Relaxed point defects in GaN (P63mc)

Each is one defect in a periodic cell, named by the atoms that it adds and removes. Nearby atoms may have rearranged, and its site needn't be the most stable one. Unless it was free, the lattice is the bulk crystal's, which may come from another functional.

Sb in place of one Ga atom (Ga35N36Sb), loosely relaxed in r2SCAN:
72
Lattice="9.5494 0 0 4.7747 8.27 0 0 0 10.3669" pbc="T T T"
Ga 4.783 4.598 0.015
Ga 9.556 7.351 0.011
Sb 9.572 1.823 0.085
N 3.17 1.83 1.938
N 6.377 1.83 1.941
N 11.132 4.59 1.945
N 6.369 7.368 1.946
N 12.733 7.367 1.944
N 4.777 4.595 1.959
N 7.971 4.591 1.95
N 9.552 7.35 1.955
Ga 4.774 0.921 2.585
Ga 3.179 3.671 2.588
Ga 6.376 3.671 2.59
Ga 4.776 6.442 2.587
Ga 7.957 6.433 2.589
Ga 11.145 6.432 2.59
Ga 1.636 0.896 2.711
Ga 7.913 0.895 2.71
Ga 9.55 3.736 2.715
N 9.547 1.845 2.762
N 4.78 0.923 4.529
N 3.191 3.681 4.537
N 6.373 3.678 4.54
N 4.78 6.436 4.537
N 7.963 6.435 4.533
N 11.15 6.436 4.535
N 7.874 0.87 4.65
N 1.688 0.873 4.651
N 9.559 3.789 4.654
Ga 9.555 1.845 4.975
Ga 6.34 1.847 5.204
Ga 3.224 1.85 5.202
Ga 4.782 4.598 5.177
Ga 7.943 4.622 5.207
Ga 11.171 4.623 5.208
Ga 6.382 7.323 5.202
Ga 12.73 7.324 5.206
Ga 9.556 7.355 5.169
N 9.552 1.835 7.046
N 3.213 1.855 7.14
N 6.344 1.853 7.144
N 4.777 4.593 7.136
N 7.936 4.604 7.147
N 11.17 4.604 7.149
N 6.368 7.314 7.139
N 9.552 7.349 7.13
N 12.738 7.318 7.146
Ga 1.595 0.915 7.639
Ga 7.962 0.918 7.651
Ga 9.552 3.667 7.656
Ga 4.778 0.912 7.779
Ga 3.194 3.678 7.784
Ga 6.361 3.678 7.783
Ga 4.779 6.422 7.784
Ga 7.966 6.432 7.782
Ga 11.139 6.433 7.782
N 1.681 0.875 9.588
N 7.903 0.886 9.607
N 9.558 3.742 9.617
N 4.787 0.909 9.73
N 3.194 3.679 9.738
N 6.371 3.678 9.738
N 4.784 6.433 9.738
N 7.974 6.431 9.734
N 11.14 6.437 9.732
Ga 3.213 1.837 10.351
Ga 6.358 1.838 10.358
Ga 7.956 4.607 10.365
Ga 11.159 4.612 10.362
Ga 6.387 7.339 10.358
Ga 12.729 7.339 10.359

Sb in place of one Ga atom (Ga35N36Sb, charge +1, atomic moments summing to 0.8 μB), relaxed in r2SCAN:
72
Lattice="9.5494 0 0 4.7747 8.27 0 0 0 10.3669" pbc="T T T"
Ga 6.327 1.85 0.006
Sb 9.553 1.834 0.018
Ga 3.24 1.851 0.007
Ga 7.933 4.629 0.009
Ga 11.181 4.632 0.008
Ga 6.386 7.309 0.009
Ga 12.725 7.309 0.006
Ga 9.556 7.353 0
N 4.779 4.594 1.945
N 9.553 7.35 1.946
N 3.186 1.835 1.951
N 6.373 1.835 1.951
N 7.964 4.593 1.953
N 11.144 4.594 1.952
N 6.371 7.354 1.953
N 12.737 7.354 1.951
N 9.558 1.841 2.134
Ga 4.78 0.913 2.593
Ga 3.191 3.677 2.593
Ga 6.367 3.677 2.594
Ga 4.779 6.427 2.594
Ga 7.966 6.434 2.595
Ga 11.141 6.435 2.594
Ga 1.642 0.893 2.653
Ga 7.919 0.894 2.651
Ga 9.554 3.729 2.654
N 4.782 0.919 4.537
N 3.193 3.68 4.538
N 6.371 3.68 4.538
N 4.782 6.432 4.538
N 7.966 6.435 4.539
N 11.147 6.436 4.538
N 1.609 0.916 4.582
N 7.957 0.917 4.58
N 9.557 3.691 4.583
Ga 3.206 1.849 5.182
Ga 6.359 1.848 5.181
Ga 9.557 1.842 5.18
Ga 4.782 4.597 5.182
Ga 7.951 4.605 5.183
Ga 11.163 4.607 5.183
Ga 6.373 7.338 5.182
Ga 12.739 7.338 5.181
Ga 9.556 7.354 5.18
N 3.197 1.845 7.127
N 6.356 1.845 7.125
N 9.552 1.836 7.149
N 4.778 4.593 7.135
N 7.948 4.599 7.129
N 11.156 4.599 7.129
N 6.368 7.335 7.128
N 9.552 7.349 7.131
N 12.737 7.333 7.125
Ga 1.619 0.903 7.698
Ga 7.935 0.902 7.694
Ga 9.552 3.701 7.699
Ga 4.777 0.914 7.766
Ga 3.19 3.677 7.769
Ga 6.365 3.676 7.768
Ga 4.778 6.425 7.768
Ga 7.964 6.432 7.766
Ga 11.141 6.433 7.766
N 1.696 0.868 9.666
N 4.782 0.913 9.717
N 7.863 0.863 9.659
N 3.19 3.677 9.726
N 6.374 3.677 9.725
N 9.558 3.783 9.669
N 4.781 6.436 9.726
N 7.97 6.436 9.72
N 11.141 6.438 9.718
Ga 4.782 4.597 10.366

Sb in place of one Ga atom (Ga69N70Sb, charge +2), relaxed in r2SCAN:
140
Lattice="9.5494 5.5134 -5.1835 3.1831 11.0267 5.1835 11.141 -2.7567 5.1835" pbc="T T T"
N 7.956 4.593 -3.232
N 11.139 4.595 -3.231
N 9.548 7.35 -3.196
Ga 6.355 3.664 -2.585
Ga 9.548 3.667 -2.581
Ga 7.901 6.399 -2.554
Ga 11.196 6.401 -2.552
N 1.633 0.894 -0.659
N 6.366 3.673 -0.638
N 9.549 3.676 -0.639
N 12.731 3.675 -0.641
N 15.907 3.669 -0.644
N 7.958 6.43 -0.635
N 11.14 6.431 -0.633
N 14.324 6.431 -0.637
N 9.55 9.186 -0.634
N 12.735 9.189 -0.634
N 11.141 11.943 -0.637
Ga 6.377 1.837 0.002
Ga 9.544 1.837 -0.012
Ga 12.738 1.839 -0.014
Ga 3.257 1.861 0.018
Ga 4.788 4.601 0.007
Ga 7.958 4.587 0.006
Ga 11.14 4.587 0.004
Ga 14.313 4.596 0.002
Ga 17.433 4.616 0.016
Ga 9.549 7.349 0.01
Ga 6.361 7.353 0.006
Ga 12.736 7.355 0.01
Ga 15.904 7.36 0.005
Ga 7.952 10.108 0.004
Ga 11.147 10.107 0.01
Ga 14.328 10.109 0.007
Ga 12.735 12.848 0.004
N 9.542 1.844 1.949
N 12.74 1.844 1.949
N 4.773 -0.917 1.951
N 3.184 1.839 1.954
N 6.366 1.838 1.953
N 15.915 1.837 1.954
N 1.594 4.593 1.954
N 4.773 4.593 1.955
N 7.955 4.595 1.952
N 11.14 4.595 1.951
N 14.325 4.594 1.951
N 17.505 4.593 1.952
N 6.365 7.348 1.952
N 15.919 7.349 1.955
N 19.098 7.348 1.953
N 9.549 7.35 1.95
N 12.732 7.35 1.956
N 7.958 10.106 1.951
N 11.141 10.107 1.956
N 14.325 10.108 1.96
N 17.508 10.107 1.953
N 9.55 12.864 1.951
N 12.733 12.867 1.954
N 15.916 12.865 1.952
Ga 11.141 0.948 2.509
Ga 4.787 0.914 2.6
Ga 7.953 0.921 2.584
Ga 14.326 0.92 2.585
Ga 3.192 3.68 2.608
Ga 6.366 3.677 2.595
Ga 9.546 3.687 2.585
Ga 12.731 3.687 2.586
Ga 15.901 3.671 2.599
Ga 4.776 6.431 2.595
Ga 7.958 6.432 2.59
Ga 11.14 6.434 2.591
Ga 14.323 6.433 2.59
Ga 17.5 6.435 2.602
Ga 20.691 6.495 2.631
Ga 6.375 9.18 2.585
Ga 9.55 9.186 2.591
Ga 12.733 9.188 2.592
Ga 15.916 9.19 2.592
Ga 19.097 9.201 2.595
Ga 7.967 11.938 2.586
Ga 11.142 11.943 2.59
Ga 14.325 11.945 2.592
Ga 17.509 11.946 2.587
Ga 15.926 14.694 2.594
N 9.509 -1.863 4.523
N 7.96 0.916 4.543
N 14.324 0.917 4.543
N 11.142 0.966 4.524
N 6.369 3.675 4.545
N 9.552 3.684 4.54
N 12.733 3.683 4.54
N 15.916 3.674 4.545
N 4.777 6.432 4.545
N 7.963 6.433 4.541
N 11.141 6.431 4.542
N 14.326 6.43 4.542
N 17.508 6.429 4.545
N 3.184 9.19 4.543
N 6.376 9.184 4.539
N 9.549 9.187 4.542
N 19.099 9.185 4.543
N 7.966 11.939 4.54
N 11.141 11.945 4.541
N 17.51 11.946 4.542
N 20.682 11.939 4.54
N 12.732 9.187 4.552
N 15.916 9.188 4.552
N 14.325 11.944 4.552
Sb 11.141 -0.919 5.169
Ga 9.493 1.89 5.201
Ga 12.79 1.889 5.201
Ga 7.951 4.605 5.184
Ga 11.142 4.604 5.185
Ga 14.33 4.603 5.185
Ga 6.373 7.339 5.184
Ga 12.732 7.343 5.169
Ga 15.914 7.345 5.172
Ga 9.552 7.351 5.18
Ga 4.793 10.031 5.201
Ga 7.967 10.102 5.185
Ga 11.134 10.109 5.169
Ga 14.321 10.106 5.168
Ga 17.512 10.111 5.17
Ga 20.687 10.096 5.186
Ga 22.265 12.788 5.199
Ga 19.092 12.86 5.187
N 11.142 4.591 7.135
N 14.325 4.594 7.137
N 12.73 7.34 7.133
N 15.918 7.341 7.133
N 9.55 7.351 7.132
N 11.131 10.111 7.132
N 17.517 10.111 7.132
N 14.325 10.108 7.16
Ga 12.707 9.174 7.69
Ga 15.941 9.174 7.692
Ga 12.736 3.688 7.783
Ga 11.131 6.427 7.769
Ga 14.324 6.426 7.767
Ga 9.54 9.182 7.769

Sb in place of one Ga atom (Ga35N36Sb, charge +2), loosely relaxed in HSE06:
72
Lattice="9.5494 0 0 4.7747 8.27 0 0 0 10.3669" pbc="T T T"
Ga 3.25 1.862 0.016
Ga 6.317 1.864 0.016
Ga 4.78 4.596 0.001
Ga 7.916 4.637 0.016
Ga 11.197 4.637 0.016
Ga 6.383 7.291 0.016
Ga 12.733 7.293 0.016
Ga 9.558 7.355 0.007
N 4.777 4.592 1.947
N 3.184 1.837 1.951
N 6.371 1.838 1.951
N 9.553 1.837 1.975
N 7.96 4.591 1.951
N 11.144 4.591 1.951
N 6.367 7.349 1.951
N 9.552 7.35 1.95
N 12.738 7.351 1.952
Ga 1.648 0.886 2.633
Ga 4.778 0.911 2.603
Ga 7.908 0.888 2.634
Ga 3.192 3.678 2.604
Ga 6.362 3.678 2.605
Ga 9.552 3.736 2.633
Ga 4.777 6.421 2.605
Ga 7.967 6.435 2.603
Ga 11.138 6.435 2.603
N 4.783 0.921 4.544
N 3.191 3.679 4.545
N 6.372 3.679 4.546
N 4.782 6.433 4.546
N 7.967 6.435 4.544
N 11.149 6.435 4.544
N 1.599 0.921 4.558
N 7.966 0.922 4.558
N 9.557 3.679 4.558
Ga 3.201 1.847 5.179
Ga 6.363 1.848 5.179
Ga 9.557 1.841 5.177
Ga 4.781 4.596 5.185
Ga 7.953 4.603 5.179
Ga 11.16 4.603 5.179
Ga 6.373 7.34 5.179
Ga 12.741 7.34 5.18
Ga 9.557 7.354 5.18
N 3.19 1.838 7.136
N 6.365 1.84 7.136
N 4.777 4.592 7.14
N 7.955 4.597 7.135
N 11.148 4.596 7.136
N 6.369 7.343 7.135
N 9.553 7.35 7.133
N 12.737 7.344 7.137
N 9.553 1.837 7.157
Ga 1.614 0.905 7.693
Ga 7.942 0.907 7.695
Ga 9.552 3.698 7.693
Ga 4.778 0.913 7.759
Ga 3.19 3.676 7.764
Ga 6.365 3.677 7.764
Ga 4.778 6.425 7.764
Ga 7.966 6.434 7.758
Ga 11.14 6.435 7.76
N 1.627 0.901 9.712
N 4.785 0.914 9.719
N 7.943 0.908 9.714
N 3.186 3.675 9.725
N 6.377 3.677 9.725
N 9.554 3.711 9.713
N 4.783 6.437 9.725
N 7.973 6.439 9.719
N 11.144 6.441 9.72
Sb 9.561 1.842 10.352

Sb in place of one Ga atom (Ga35N36Sb, charge +1, atomic moments summing to 0.7 μB), relaxed in HSE06:
72
Lattice="9.5494 0 0 4.7747 8.27 0 0 0 10.3669" pbc="T T T"
Ga 3.233 1.849 0.006
Ga 6.33 1.847 0.003
Sb 9.551 1.829 0.014
Ga 7.938 4.624 0.008
Ga 11.176 4.627 0.007
Ga 6.385 7.315 0.007
Ga 12.724 7.314 0.003
Ga 9.556 7.353 0.001
N 4.779 4.594 1.946
N 9.553 7.35 1.95
N 3.185 1.836 1.952
N 6.374 1.836 1.95
N 7.965 4.592 1.954
N 11.143 4.593 1.953
N 6.37 7.354 1.953
N 12.737 7.355 1.95
N 9.559 1.843 2.124
Ga 1.638 0.896 2.648
Ga 4.78 0.915 2.593
Ga 7.924 0.897 2.645
Ga 3.19 3.677 2.595
Ga 6.367 3.677 2.594
Ga 4.778 6.429 2.594
Ga 7.965 6.434 2.595
Ga 11.142 6.435 2.594
Ga 9.554 3.725 2.65
N 4.783 0.919 4.538
N 3.194 3.68 4.54
N 6.373 3.681 4.54
N 4.784 6.433 4.539
N 7.969 6.437 4.54
N 11.147 6.437 4.539
N 1.613 0.914 4.578
N 7.955 0.916 4.576
N 9.557 3.694 4.581
Ga 3.206 1.849 5.182
Ga 6.36 1.849 5.18
Ga 9.558 1.841 5.169
Ga 4.783 4.598 5.182
Ga 7.952 4.607 5.184
Ga 11.163 4.607 5.183
Ga 6.375 7.338 5.182
Ga 12.74 7.338 5.179
Ga 9.558 7.355 5.182
N 3.197 1.845 7.128
N 6.355 1.845 7.125
N 9.551 1.835 7.142
N 4.777 4.593 7.137
N 7.949 4.599 7.131
N 11.155 4.598 7.13
N 6.368 7.335 7.129
N 9.552 7.349 7.136
N 12.736 7.333 7.125
Ga 1.617 0.905 7.697
Ga 7.935 0.903 7.693
Ga 9.552 3.698 7.701
Ga 4.777 0.916 7.768
Ga 3.19 3.677 7.77
Ga 6.365 3.676 7.769
Ga 4.777 6.427 7.769
Ga 7.963 6.432 7.77
Ga 11.142 6.432 7.769
N 1.685 0.875 9.666
N 4.78 0.915 9.723
N 7.871 0.868 9.658
N 3.189 3.677 9.73
N 6.376 3.675 9.729
N 9.559 3.764 9.672
N 4.781 6.438 9.728
N 7.968 6.434 9.726
N 11.142 6.434 9.724
Ga 4.783 4.598 10.365

Sb in place of one Ga atom (Ga35N36Sb), loosely relaxed in HSE06:
72
Lattice="9.5494 0 0 4.7747 8.27 0 0 0 10.3669" pbc="T T T"
Ga 4.783 4.596 0.013
Ga 9.558 7.352 0.014
Sb 9.569 1.828 0.089
N 3.174 1.83 1.941
N 6.38 1.831 1.941
N 7.971 4.589 1.949
N 11.133 4.59 1.942
N 6.37 7.365 1.947
N 12.735 7.364 1.941
N 4.777 4.594 1.958
N 9.552 7.35 1.959
Ga 4.778 0.921 2.591
Ga 3.178 3.672 2.591
Ga 6.376 3.671 2.594
Ga 4.777 6.441 2.592
Ga 7.958 6.431 2.593
Ga 11.147 6.431 2.592
Ga 1.63 0.898 2.703
Ga 7.922 0.897 2.701
N 9.549 1.841 2.749
Ga 9.552 3.723 2.706
N 4.781 0.921 4.536
N 3.192 3.68 4.541
N 6.373 3.678 4.544
N 4.781 6.435 4.542
N 7.963 6.435 4.538
N 11.148 6.436 4.538
N 1.695 0.869 4.647
N 7.869 0.868 4.645
N 9.559 3.792 4.649
Ga 9.556 1.842 4.952
Ga 3.223 1.849 5.205
Ga 6.341 1.847 5.206
Ga 4.782 4.598 5.179
Ga 7.944 4.621 5.207
Ga 11.17 4.622 5.207
Ga 6.382 7.324 5.204
Ga 12.729 7.324 5.205
Ga 9.555 7.354 5.175
N 9.551 1.834 7.04
N 3.211 1.854 7.146
N 6.343 1.853 7.147
N 4.778 4.593 7.14
N 7.936 4.605 7.149
N 11.168 4.605 7.149
N 6.367 7.318 7.143
N 9.552 7.349 7.139
N 12.737 7.319 7.146
Ga 1.594 0.918 7.639
Ga 7.962 0.919 7.643
Ga 9.552 3.668 7.647
Ga 4.777 0.914 7.783
Ga 3.193 3.679 7.782
Ga 6.362 3.679 7.782
Ga 4.778 6.423 7.781
Ga 7.963 6.432 7.783
Ga 11.141 6.432 7.783
N 1.656 0.888 9.593
N 7.923 0.899 9.601
N 9.556 3.722 9.609
N 4.785 0.913 9.736
N 3.19 3.677 9.74
N 6.376 3.677 9.74
N 4.783 6.436 9.738
N 7.972 6.435 9.738
N 11.144 6.437 9.735
Ga 3.205 1.834 10.356
Ga 6.364 1.835 10.357
Ga 7.964 4.607 10.363
Ga 11.15 4.608 10.359
Ga 6.384 7.345 10.36
Ga 12.731 7.348 10.356
